Relaxed crystal structures

InAsO4 (I-4), relaxed in r2SCAN:
{"group": "I-4", "cell": {"a": 5.491, "c": 7.501}, "sites": [["As", "2a", 0, 0, 0], ["In", "2c", 0, 0.5, 0.25], ["O", "8g", 0.1514, 0.2091, 0.1217]]}

InAsO4 (Cmcm), relaxed in PBE:
{"group": "Cmcm", "cell": {"a": 5.644, "b": 8.381, "c": 6.982}, "sites": [["In", "4a", 0, 0, 0], ["As", "4c", 0, 0.3506, 0.25], ["O", "8g", 0.2501, 0.4731, 0.25], ["O", "8f", 0, 0.2493, 0.0414]]}

AlAsO4 (I41md), relaxed in PBE:
{"group": "I4_1md", "cell": {"a": 6.261, "c": 5.722}, "sites": [["Al", "4a", 0, 0, 0], ["As", "4a", 0, 0, 0.52], ["O", "8b", 0, 0.3052, 0.9999], ["O", "8b", 0, 0.3106, 0.514]]}

AlAsO4 (Cmmm), relaxed in PBE:
{"group": "Cmmm", "cell": {"a": 6.063, "b": 6.445, "c": 2.861}, "sites": [["As", "2a", 0, 0, 0], ["Al", "2c", 0.5, 0, 0.5], ["O", "4g", 0.3013, 0, 0], ["O", "4j", 0, 0.1898, 0.5]]}

TlAsO4 (I-4), relaxed in r2SCAN:
{"group": "I-4", "cell": {"a": 5.854, "c": 6.071}, "sites": [["As", "2a", 0, 0, 0], ["Tl", "2c", 0, 0.5, 0.25], ["O", "8g", 0.1599, 0.1865, 0.1479]]}
